Relaxed structures from a DFT study of N on O's site in amorphous In-Ga-Zn oxide (In:Ga:Zn = 3:1:1)

They can include metastable forms and reference structures, such as a clean host or a free molecule. Learned potentials proposed many of the starting structures, and made any amorphous part.

A periodic cell (Ga14In42NO97Zn14, charge +1), relaxed in r2SCAN:
168
Lattice="12.9117 0 0 0 12.9117 0 0 0 12.9117" pbc="T T T"
O 2.411 5.473 0.006
O 0.677 3.392 0.061
O 10.637 3.099 0.224
O 10.134 7.842 0.246
O 12.161 5.816 0.372
O 2.119 8.3 0.49
In 12.126 1.724 0.649
Zn 8.824 9.319 0.561
In 6.073 11.121 0.666
O 8.009 12.285 0.68
O 10.935 12.715 0.656
O 4.926 8.829 0.796
O 8.827 5.586 0.881
In 3.646 6.949 1.09
O 0.859 0.523 1.208
In 7.215 1.266 1.245
O 3.954 11.503 1.162
O 12.09 9.546 1.263
In 3.989 0.757 1.443
In 0.906 5.24 1.479
Ga 6.981 5.883 1.454
In 12.801 11.558 1.459
In 9.112 3.609 1.644
O 5.133 5.601 1.609
O 3.186 2.802 1.745
In 10.778 6.416 1.758
Zn 0.864 8.613 1.939
O 9.27 10.213 2.247
In 9.585 12.366 2.34
O 7.145 4.149 2.437
O 8.992 1.546 2.486
O 5.761 0.811 2.571
O 7.147 7.401 2.61
O 0.157 6.977 2.713
O 2.758 5.894 2.833
O 6.389 10.688 2.788
In 5.57 8.767 2.885
O 1.13 10.425 2.87
Zn 3.005 11.107 2.922
In 4.135 4.259 2.956
N 10.292 4.716 3.026
Zn 10.978 9.601 3.031
O 12.218 1.793 3.08
In 1.526 2.035 3.089
O 2.901 0.204 3.21
O 11.441 11.668 3.173
O 0.744 4.092 3.267
O 10.255 7.707 3.316
O 3.609 9.257 3.283
Zn 8.061 10.241 3.79
O 9.241 5.22 3.919
Zn 6.258 12.442 3.903
In 11.727 3.663 4.173
O 8.261 12.179 4.223
Ga 7.037 4.252 4.276
In 1.295 6.087 4.345
In 8.421 7.221 4.279
Zn 9.132 1.996 4.378
O 3.234 2.828 4.46
In 12.174 0.112 4.564
O 5.224 4.653 4.692
Ga 11.318 7.336 4.84
O 11.797 9.084 4.826
O 7.281 2.494 4.855
In 0.694 9.996 4.918
O 1.136 0.959 5.056
O 12.171 5.764 5.115
O 5.593 8.332 5.062
In 3.378 0.791 5.23
In 3.618 8.883 5.34
O 8.211 9.102 5.342
O 10.408 0.816 5.398
O 1.708 7.939 5.398
O 5.056 12.517 5.371
O 9.95 3.383 5.508
O 7.447 5.712 5.456
O 2.538 10.705 5.579
Zn 5.636 6.449 5.738
O 12.71 11.583 6.013
O 9.942 7.202 6.134
In 9.123 12.321 6.146
O 12.452 3.041 6.168
In 3.538 4 6.229
O 1.662 5.064 6.262
Ga 0.837 1.894 6.633
Ga 7.035 2.146 6.626
In 9.127 5.018 6.602
O 3.919 6.17 6.606
Zn 6.575 9.065 6.787
Ga 9.559 8.902 6.872
O 10.044 10.715 6.909
O 2.63 2.062 7.023
Zn 10.6 2.342 7.012
In 12.631 5.014 7.042
O 7.609 0.379 7.183
O 5.343 1.732 7.226
In 2.155 7.087 7.401
Ga 2.507 10.666 7.448
In 5.466 12.448 7.431
O 7.93 3.414 7.546
O 6.026 7.251 7.624
O 3.36 8.998 7.568
In 11.944 10.904 7.825
O 3.336 12.257 7.774
O 10.868 4.372 7.88
O 0.14 6.878 7.861
O 5.919 10.497 7.894
O 4.535 4.142 8.104
O 8.248 9.004 8.164
O 10.091 1.051 8.342
O 0.316 1.219 8.298
Ga 4.782 5.98 8.413
O 0.977 10.268 8.374
O 8.746 5.753 8.572
O 11.016 8.95 8.558
In 2.271 0.783 8.845
Ga 5.062 2.568 8.874
O 3.277 6.794 9.242
In 7.402 7.317 9.172
In 8.108 0.694 9.31
Zn 7.405 4.251 9.252
Zn 4.035 8.677 9.435
Ga 10.135 4.76 9.527
In 12.166 7.421 9.643
O 6.01 12.759 9.568
In 11.639 0.998 9.798
O 6.105 5.644 9.775
O 11.876 11.72 9.76
O 3.774 1.765 9.867
O 6.69 2.451 9.851
In 9.554 9.7 9.881
In 6.409 10.699 9.987
O 8.423 11.504 10.162
O 5.837 8.692 10.268
O 11.158 3.263 10.44
In 0.825 10.607 10.475
O 2.18 12.394 10.501
O 0.658 6.008 10.55
O 10.861 6.069 10.634
O 8.639 7.994 10.681
O 8.771 4.349 10.839
O 2.592 9.228 10.752
O 9.448 1.079 10.988
In 4.411 0.161 11.099
O 12.58 8.862 11.125
In 2.256 7.065 11.29
O 12.76 1.023 11.571
In 12.372 4.61 11.623
Zn 5.34 5.505 11.583
O 4.941 11.089 11.621
Ga 9.537 2.831 11.656
Zn 6.228 2.626 11.783
O 4.703 3.758 11.86
In 9.018 6.39 11.888
O 4.297 7.109 11.891
O 10.13 10.213 11.93
In 9.505 12.184 12.05
Ga 1.387 0.169 12.172
Ga 5.943 8.238 12.154
O 2.959 1.144 12.474
O 6.845 6.604 12.517
Ga 11.447 9.019 12.543
In 2.823 3.344 12.614
O 7.186 9.641 12.582
O 1.182 11.195 12.587
O 5.634 0.907 12.705
In 3.168 10.043 12.678
O 7.926 2.72 12.839

A periodic cell (Ga14In42NO97Zn14, charge +1), relaxed in HSE06:
168
Lattice="12.9117 0 0 0 12.9117 0 0 0 12.9117" pbc="T T T"
O 0.682 3.394 0.022
O 2.401 5.478 0.03
O 10.61 3.053 0.244
O 10.147 7.843 0.236
O 12.126 5.757 0.391
O 2.139 8.307 0.491
In 12.127 1.722 0.595
Zn 8.836 9.321 0.561
O 10.926 12.709 0.638
In 6.072 11.108 0.672
O 8.004 12.277 0.67
O 4.921 8.81 0.809
O 8.827 5.59 0.878
In 3.648 6.94 1.087
O 0.829 0.535 1.193
In 7.224 1.252 1.223
O 12.096 9.57 1.245
O 3.963 11.507 1.153
In 3.997 0.768 1.437
In 0.892 5.248 1.476
Ga 6.973 5.885 1.463
In 12.799 11.574 1.455
O 5.125 5.588 1.61
In 9.11 3.611 1.653
O 3.182 2.807 1.755
In 10.757 6.402 1.753
Zn 0.867 8.627 1.926
O 9.284 10.232 2.242
In 9.596 12.375 2.327
O 5.772 0.8 2.544
O 8.981 1.536 2.487
O 7.168 4.175 2.456
O 7.122 7.393 2.634
O 0.174 6.977 2.689
O 2.767 5.916 2.85
O 6.385 10.68 2.786
In 5.561 8.772 2.896
O 1.122 10.442 2.869
Zn 2.998 11.121 2.904
In 4.109 4.278 2.962
N 10.285 4.717 3.035
Zn 10.989 9.606 3.005
O 12.236 1.803 3.124
In 1.515 2.047 3.093
O 2.896 0.232 3.191
O 0.742 4.104 3.248
O 11.449 11.705 3.164
O 10.244 7.702 3.298
O 3.618 9.287 3.295
Zn 8.065 10.244 3.774
O 9.27 5.223 3.929
Zn 6.255 12.448 3.901
In 11.734 3.673 4.167
O 8.261 12.169 4.227
Ga 7.016 4.244 4.286
In 1.292 6.102 4.334
In 8.422 7.196 4.268
Zn 9.137 1.994 4.383
O 3.214 2.848 4.463
In 12.169 0.125 4.579
O 5.212 4.644 4.688
Ga 11.307 7.341 4.818
O 11.824 9.073 4.767
O 7.291 2.498 4.873
In 0.684 10.021 4.912
O 1.141 0.948 5.069
O 12.178 5.783 5.103
O 5.554 8.324 5.071
In 3.381 0.823 5.201
In 3.592 8.888 5.332
O 8.189 9.079 5.316
O 10.401 0.805 5.416
O 1.71 7.93 5.404
O 5.043 12.552 5.373
O 9.969 3.385 5.507
O 7.452 5.7 5.453
O 2.515 10.691 5.599
Zn 5.63 6.442 5.743
O 12.673 11.569 6.014
O 9.946 7.218 6.119
In 9.124 12.302 6.135
O 12.473 3.055 6.168
In 3.523 4.006 6.235
O 1.656 5.071 6.244
Ga 0.858 1.907 6.631
Ga 7.057 2.132 6.64
In 9.123 5 6.604
O 3.918 6.143 6.624
Ga 9.503 8.905 6.828
Zn 6.533 9.046 6.797
O 10.039 10.694 6.894
O 2.655 2.048 7.006
Zn 10.612 2.35 7.018
In 12.628 5.032 7.022
O 7.64 0.37 7.193
O 5.374 1.715 7.244
In 2.163 7.079 7.398
In 5.459 12.452 7.431
O 7.945 3.406 7.547
Ga 2.507 10.647 7.462
O 6.016 7.237 7.635
O 3.36 8.985 7.567
In 11.938 10.87 7.833
O 3.348 12.222 7.811
O 10.88 4.393 7.879
O 0.168 6.854 7.896
O 5.939 10.515 7.886
O 4.531 4.121 8.102
O 8.245 8.975 8.159
O 0.355 1.256 8.307
O 10.108 1.085 8.38
Ga 4.773 5.959 8.42
O 0.976 10.262 8.382
O 8.746 5.741 8.564
O 11.024 8.966 8.604
In 2.289 0.765 8.838
Ga 5.069 2.555 8.877
O 3.275 6.784 9.242
In 7.397 7.294 9.165
In 8.114 0.681 9.316
Zn 7.418 4.241 9.258
Zn 4.033 8.657 9.446
Ga 10.147 4.77 9.528
O 6.021 12.757 9.567
In 12.178 7.44 9.653
O 11.92 11.741 9.731
In 11.674 0.992 9.779
O 6.103 5.634 9.771
O 3.785 1.738 9.858
O 6.69 2.451 9.854
In 9.521 9.667 9.879
In 6.396 10.706 9.977
O 8.417 11.479 10.157
O 5.838 8.705 10.278
O 11.165 3.284 10.462
In 0.834 10.617 10.475
O 2.184 12.398 10.503
O 0.66 6.049 10.592
O 10.866 6.088 10.621
O 8.614 7.969 10.679
O 8.785 4.356 10.843
O 2.598 9.232 10.765
O 9.408 1.074 11.003
In 4.418 0.161 11.107
O 12.591 8.88 11.13
In 2.262 7.084 11.306
O 12.765 1.014 11.554
In 12.387 4.628 11.609
Zn 5.336 5.506 11.581
O 4.954 11.099 11.627
Ga 9.531 2.828 11.659
Zn 6.216 2.635 11.786
O 4.679 3.761 11.858
In 9.021 6.386 11.89
O 4.292 7.107 11.893
O 10.121 10.212 11.912
In 9.495 12.177 12.043
Ga 1.395 0.171 12.167
Ga 5.945 8.233 12.163
O 2.96 1.145 12.483
O 6.839 6.598 12.529
Ga 11.445 9.036 12.533
In 2.82 3.349 12.632
O 7.178 9.626 12.617
O 1.194 11.204 12.588
O 5.628 0.921 12.701
In 3.173 10.047 12.678
O 7.914 2.733 12.854

A periodic cell (Ga14In42NO97Zn14, net moment 1 μB), relaxed in r2SCAN:
168
Lattice="12.9117 0 0 0 12.9117 0 0 0 12.9117" pbc="T T T"
O 7.945 2.796 0.017
O 0.684 3.398 0.036
O 2.473 5.44 0.005
O 10.687 3.11 0.176
O 12.299 5.936 0.265
O 10.08 7.931 0.281
O 2.131 8.257 0.455
In 12.147 1.721 0.619
O 10.918 12.757 0.693
O 8.936 5.605 0.765
O 4.883 8.829 0.813
In 6.089 11.287 0.846
O 8.016 12.45 0.771
Zn 8.559 9.052 0.993
In 3.696 6.92 1.094
O 0.857 0.498 1.177
O 3.831 11.467 1.155
O 12.057 9.55 1.27
In 3.919 0.728 1.449
In 7.041 1.489 1.456
In 0.937 5.205 1.465
Ga 7.154 6.067 1.455
In 12.764 11.57 1.456
O 3.094 2.744 1.718
In 9.191 3.682 1.651
In 10.9 6.476 1.671
O 5.34 5.853 1.856
Zn 0.857 8.608 1.867
O 5.761 0.109 2.288
O 7.429 7.757 2.362
O 9.299 10.232 2.353
In 9.538 12.436 2.371
O 8.955 1.669 2.541
O 5.999 3.035 2.533
N 10.814 4.572 2.637
O 0.203 6.968 2.681
O 2.821 5.826 2.786
O 1.112 10.404 2.841
In 4.21 4.157 2.878
O 7.872 4.979 2.938
In 5.56 8.709 2.856
O 6.456 10.555 2.919
Zn 2.988 11.071 2.929
O 12.301 1.77 3.127
In 1.565 2.025 3.137
Zn 10.99 9.639 3.051
O 11.42 11.718 3.188
O 2.89 0.184 3.255
O 0.85 4.095 3.294
O 3.607 9.221 3.308
O 10.17 7.464 3.373
Zn 8.124 10.229 3.919
Ga 6.777 3.947 4.026
Zn 6.266 12.293 3.977
In 11.842 3.659 4.181
In 8.296 7.134 4.214
In 1.357 6.073 4.314
O 8.301 12.193 4.292
Zn 9.18 2.103 4.407
O 3.25 2.775 4.48
In 12.195 0.114 4.588
O 11.811 9.027 4.716
O 5.192 4.635 4.765
O 7.322 2.412 4.928
Ga 11.302 7.293 4.853
In 0.731 9.927 4.876
O 5.64 8.213 4.997
O 1.143 0.951 5.146
O 12.227 5.759 5.089
In 3.353 0.757 5.296
O 10.451 0.936 5.441
O 9.97 3.626 5.357
O 7.54 5.691 5.448
O 1.728 7.915 5.391
In 3.672 8.815 5.353
O 8.226 8.999 5.384
O 5.079 12.55 5.407
O 2.571 10.655 5.548
Zn 5.705 6.355 5.744
O 12.734 11.512 5.957
O 12.446 3.068 6.196
In 3.557 4.004 6.22
O 10.023 7.168 6.212
In 9.182 12.418 6.217
O 1.681 5.072 6.278
O 3.942 6.213 6.611
Ga 0.846 1.94 6.681
Ga 7.045 2.157 6.692
In 9.085 5.082 6.682
Zn 6.606 9.056 6.797
O 10.063 10.718 6.843
Ga 9.574 8.885 6.879
Zn 10.569 2.456 6.981
In 12.629 5.056 7.035
O 2.633 2.122 7.08
O 7.6 0.378 7.235
O 5.349 1.754 7.273
In 2.167 7.084 7.416
Ga 2.519 10.664 7.413
In 5.468 12.458 7.456
O 8.019 3.381 7.603
O 6.067 7.265 7.624
O 3.391 9.004 7.564
O 3.296 12.306 7.677
In 11.973 10.869 7.775
O 10.854 4.392 7.863
O 0.143 6.913 7.852
O 5.909 10.495 7.905
O 4.575 4.173 8.102
O 8.266 9.048 8.171
O 10.073 1.084 8.301
O 0.322 1.247 8.324
Ga 4.802 6.012 8.41
O 1.003 10.233 8.35
O 11.024 8.965 8.53
O 8.744 5.782 8.644
In 2.277 0.791 8.867
Ga 5.046 2.599 8.911
In 7.409 7.377 9.205
In 8.098 0.73 9.339
Zn 7.414 4.268 9.29
O 3.3 6.811 9.252
Ga 10.153 4.734 9.54
Zn 4.041 8.691 9.454
O 5.962 12.794 9.571
In 12.181 7.443 9.65
O 11.909 11.738 9.666
In 11.62 0.998 9.775
O 6.125 5.685 9.78
O 3.751 1.811 9.906
O 6.679 2.482 9.887
In 9.582 9.794 9.853
In 6.387 10.748 10.022
O 8.376 11.559 10.167
O 5.849 8.738 10.309
O 11.185 3.272 10.404
O 0.692 6.005 10.505
In 0.803 10.595 10.457
O 2.188 12.366 10.478
O 10.877 6.078 10.613
O 8.672 8.088 10.674
O 2.596 9.236 10.748
O 8.786 4.338 10.838
O 9.44 1.096 10.999
In 4.434 0.205 11.143
O 12.551 8.864 11.145
In 2.258 7.063 11.326
O 12.756 1.01 11.541
In 12.394 4.611 11.597
Zn 5.378 5.564 11.582
Ga 9.509 2.832 11.691
O 4.987 11.146 11.686
Zn 6.26 2.692 11.842
In 9.065 6.462 11.826
O 10.254 10.376 11.779
O 4.73 3.829 11.906
O 4.318 7.134 11.899
Ga 1.368 0.131 12.147
In 9.412 12.208 12.132
Ga 5.96 8.333 12.207
O 2.928 1.123 12.452
O 6.894 6.693 12.507
Ga 11.355 9.122 12.533
In 2.838 3.313 12.582
O 1.128 11.172 12.555
O 5.598 1.04 12.731
In 3.172 10.034 12.671
O 7.182 9.723 12.752

A periodic cell (Ga14In42NO97Zn14, net moment 1 μB), relaxed in HSE06:
168
Lattice="12.9117 0 0 0 12.9117 0 0 0 12.9117" pbc="T T T"
O 7.926 2.807 0.013
O 2.455 5.447 0.03
O 10.656 3.066 0.176
O 12.253 5.893 0.286
O 10.09 7.936 0.291
In 12.148 1.719 0.514
O 2.147 8.263 0.462
O 10.92 12.754 0.665
O 8.944 5.612 0.789
O 4.878 8.789 0.836
In 6.092 11.28 0.846
O 8.028 12.44 0.753
Zn 8.56 9.033 1.026
In 3.698 6.903 1.096
O 3.836 11.472 1.137
O 0.819 0.528 1.16
O 12.066 9.585 1.251
In 3.946 0.759 1.445
In 7.049 1.47 1.422
In 12.765 11.597 1.45
In 0.916 5.217 1.459
Ga 7.14 6.024 1.488
In 9.2 3.663 1.646
O 3.054 2.752 1.713
In 10.87 6.458 1.686
O 5.315 5.779 1.814
Zn 0.855 8.625 1.859
O 5.775 0.079 2.249
In 9.548 12.445 2.345
O 7.399 7.708 2.417
O 9.305 10.239 2.365
O 8.944 1.653 2.533
O 5.869 2.898 2.529
N 10.8 4.561 2.657
O 0.211 6.971 2.663
O 2.829 5.848 2.809
O 1.105 10.43 2.844
In 4.166 4.161 2.876
O 7.805 4.812 2.871
In 5.552 8.724 2.87
O 6.451 10.554 2.922
Zn 2.984 11.092 2.903
Zn 11.017 9.675 3.032
In 1.543 2.033 3.127
O 2.896 0.221 3.227
O 12.318 1.776 3.21
O 11.422 11.76 3.174
O 0.837 4.115 3.268
O 3.619 9.262 3.329
O 10.159 7.46 3.378
Zn 8.118 10.27 3.914
Ga 6.709 3.807 3.95
Zn 6.253 12.316 3.969
In 11.852 3.668 4.191
In 1.35 6.086 4.303
In 8.307 7.252 4.281
O 8.296 12.214 4.287
Zn 9.196 2.092 4.406
O 3.209 2.809 4.475
In 12.196 0.118 4.612
O 11.85 9.029 4.667
O 5.214 4.591 4.755
Ga 11.304 7.315 4.844
O 7.33 2.362 4.924
In 0.741 9.946 4.876
O 5.618 8.206 5
O 12.228 5.783 5.089
O 1.162 0.924 5.165
In 3.361 0.803 5.255
O 9.984 3.616 5.366
O 7.585 5.766 5.426
O 1.742 7.909 5.392
In 3.663 8.822 5.353
O 8.211 9.075 5.417
O 5.063 12.586 5.406
O 10.448 0.918 5.465
O 2.559 10.641 5.582
Zn 5.721 6.33 5.725
O 12.704 11.494 5.958
O 12.475 3.084 6.205
In 3.554 4.014 6.22
O 10.028 7.228 6.2
In 9.171 12.401 6.196
O 1.681 5.086 6.266
O 3.96 6.18 6.608
Ga 0.876 1.949 6.674
Ga 7.059 2.141 6.692
In 9.073 5.074 6.664
Zn 6.589 9.047 6.822
Ga 9.573 8.912 6.91
O 10.063 10.738 6.877
Zn 10.585 2.47 6.985
In 12.631 5.075 7.023
O 2.667 2.107 7.058
O 7.629 0.374 7.248
O 5.375 1.737 7.282
In 2.186 7.068 7.405
Ga 2.525 10.639 7.44
In 5.459 12.462 7.457
O 8 3.401 7.573
O 6.065 7.254 7.634
O 3.395 8.982 7.567
O 3.318 12.258 7.741
In 11.978 10.869 7.794
O 10.86 4.426 7.853
O 0.175 6.897 7.884
O 5.919 10.514 7.904
O 4.574 4.154 8.098
O 8.265 9.031 8.196
O 10.089 1.137 8.343
O 0.366 1.278 8.327
Ga 4.804 5.991 8.407
O 1.002 10.227 8.368
O 8.743 5.775 8.625
O 11.016 8.984 8.557
In 2.297 0.772 8.86
Ga 5.054 2.586 8.906
O 3.305 6.794 9.242
In 7.405 7.351 9.206
In 8.103 0.712 9.346
Zn 7.425 4.262 9.283
Ga 10.162 4.758 9.534
Zn 4.045 8.662 9.47
O 5.975 12.793 9.571
In 11.657 1.009 9.747
In 12.194 7.467 9.654
O 11.96 11.77 9.653
O 6.125 5.673 9.778
O 3.766 1.781 9.891
O 6.686 2.482 9.878
In 9.545 9.758 9.873
In 6.375 10.751 10.011
O 8.367 11.539 10.171
O 5.854 8.746 10.329
O 11.197 3.306 10.414
O 0.696 6.055 10.541
In 0.815 10.606 10.465
O 2.202 12.368 10.485
O 10.879 6.107 10.599
O 8.648 8.052 10.685
O 8.798 4.355 10.836
O 2.605 9.238 10.767
O 9.409 1.096 11.007
In 4.441 0.199 11.146
O 12.548 8.888 11.143
In 2.268 7.081 11.344
O 12.782 1.005 11.502
In 12.405 4.645 11.575
Zn 5.377 5.56 11.584
Ga 9.491 2.836 11.68
O 5.008 11.153 11.69
Zn 6.237 2.699 11.83
In 9.068 6.454 11.849
O 10.244 10.373 11.763
O 4.695 3.827 11.884
O 4.313 7.127 11.902
Ga 1.389 0.133 12.141
In 9.415 12.206 12.116
Ga 5.968 8.315 12.225
O 2.938 1.126 12.459
O 6.892 6.675 12.536
Ga 11.351 9.135 12.53
In 2.823 3.321 12.588
O 1.137 11.187 12.558
O 5.594 1.048 12.721
In 3.182 10.031 12.678
O 7.169 9.698 12.803
O 0.679 3.408 12.892

A periodic cell (Ga14In42NO97Zn14, charge -1), relaxed in r2SCAN:
168
Lattice="12.9117 0 0 0 12.9117 0 0 0 12.9117" pbc="T T T"
O 7.915 2.783 0.001
O 0.675 3.403 0.011
O 10.679 3.117 0.169
O 12.312 5.897 0.287
O 10.145 7.855 0.338
O 2.124 8.308 0.454
In 12.13 1.726 0.615
O 8.761 5.52 0.746
O 8.036 12.4 0.719
O 10.941 12.747 0.69
O 4.915 8.777 0.839
In 6.095 11.185 0.859
Zn 8.551 8.898 1.044
In 3.648 6.954 1.09
O 3.837 11.48 1.156
O 0.832 0.556 1.272
Ga 6.97 5.916 1.267
O 12.077 9.568 1.311
In 7.08 1.394 1.37
In 4.008 0.839 1.526
In 0.97 5.165 1.452
In 12.774 11.597 1.498
O 2.915 2.799 1.716
In 9.265 3.669 1.657
O 5.193 5.694 1.726
In 11.121 6.574 1.809
Zn 0.907 8.684 1.903
O 5.822 12.893 2.219
O 7.422 7.486 2.318
O 9.281 10.198 2.309
In 9.527 12.404 2.334
O 8.943 1.668 2.504
O 5.614 2.666 2.477
O 0.218 7.02 2.641
O 7.524 4.56 2.736
O 2.744 5.866 2.811
In 4.055 4.171 2.871
N 10.392 4.92 2.914
In 5.638 8.572 2.895
O 1.151 10.448 2.871
O 6.452 10.445 2.912
Zn 3.05 11.056 2.919
In 1.436 2.021 3.13
Zn 10.974 9.646 3.066
O 12.134 1.846 3.158
O 11.405 11.734 3.207
O 2.931 0.206 3.261
O 0.697 4.149 3.298
O 3.645 9.15 3.269
O 10.17 7.684 3.421
In 8.699 6.152 3.605
Ga 6.515 3.52 3.878
Zn 8.13 10.119 3.859
Zn 6.234 12.225 3.953
In 11.647 3.788 4.136
O 8.256 12.224 4.118
In 1.25 6.119 4.324
Zn 9.133 1.955 4.419
O 3.153 2.826 4.46
In 12.085 0.152 4.65
O 5.222 4.56 4.728
O 11.822 9.143 4.769
O 7.236 2.181 4.885
In 0.737 10.009 4.914
Ga 11.174 7.466 5.007
O 5.666 8.255 5.037
O 1.081 0.978 5.093
O 12.125 5.902 5.138
In 3.34 0.783 5.282
O 7.694 5.841 5.339
In 3.668 8.778 5.322
O 9.855 3.517 5.407
O 1.705 7.94 5.389
O 5.081 12.561 5.401
O 10.298 0.783 5.531
O 2.613 10.657 5.539
Zn 5.851 6.359 5.659
O 8.135 9.814 5.72
O 12.747 11.579 6.014
In 8.969 12.115 6.072
O 12.396 3.107 6.15
In 3.54 4.04 6.186
O 1.656 5.109 6.266
O 9.977 7.4 6.385
O 3.994 6.228 6.511
Ga 0.818 1.992 6.635
Ga 7.038 2.092 6.685
In 9.021 5.106 6.701
Zn 6.54 9.121 6.81
Ga 9.45 9.075 6.943
O 2.616 2.116 7.026
Zn 10.509 2.415 6.962
In 12.591 5.084 7.025
O 7.616 0.328 7.24
O 10.094 10.836 7.158
O 5.333 1.734 7.278
In 2.173 7.075 7.39
Ga 2.561 10.659 7.411
O 7.876 3.442 7.53
O 3.394 8.986 7.541
In 5.456 12.462 7.471
O 6.131 7.259 7.58
O 3.288 12.323 7.668
O 10.806 4.437 7.833
O 0.158 6.911 7.881
In 12.031 10.938 7.867
O 5.788 10.491 7.976
O 4.517 4.179 8.076
O 0.325 1.313 8.303
Ga 4.819 6.028 8.321
O 8.231 9.107 8.331
O 10.058 1.266 8.439
O 1.055 10.271 8.384
O 8.718 5.764 8.675
O 11.128 9.043 8.72
In 2.259 0.795 8.854
Ga 5.031 2.617 8.896
O 3.323 6.817 9.2
In 7.403 7.368 9.238
In 8.136 0.709 9.345
Zn 7.4 4.264 9.288
Zn 4.05 8.694 9.436
Ga 10.165 4.728 9.539
O 5.989 12.797 9.593
O 6.087 5.678 9.725
In 12.197 7.472 9.68
O 12.024 11.843 9.745
In 11.656 1.09 9.809
O 3.744 1.802 9.889
O 6.665 2.493 9.87
In 9.576 9.751 9.927
In 6.408 10.743 10.029
O 8.397 11.551 10.22
O 5.852 8.73 10.31
O 11.244 3.295 10.394
O 0.705 6.023 10.505
In 0.823 10.62 10.5
O 2.23 12.397 10.509
O 10.892 6.069 10.622
O 8.677 8.026 10.738
O 2.62 9.277 10.748
O 8.804 4.306 10.823
O 9.453 1.084 11.046
In 4.437 0.201 11.154
O 12.661 8.831 11.246
In 2.215 7.13 11.329
Zn 5.25 5.579 11.476
O 12.807 1.052 11.577
In 12.412 4.627 11.583
Ga 9.463 2.814 11.713
O 5.023 11.134 11.706
Zn 6.236 2.719 11.818
O 4.679 3.825 11.83
O 10.304 10.335 11.816
In 9.107 6.414 11.874
O 4.257 7.169 11.872
In 9.456 12.174 12.117
Ga 1.403 0.16 12.187
Ga 5.951 8.305 12.193
O 6.804 6.628 12.397
O 2.957 1.127 12.511
In 2.814 3.312 12.556
Ga 11.398 9.087 12.578
O 1.14 11.223 12.601
O 5.589 1.08 12.713
In 3.197 10.063 12.676
O 7.21 9.634 12.778
O 2.465 5.457 12.905
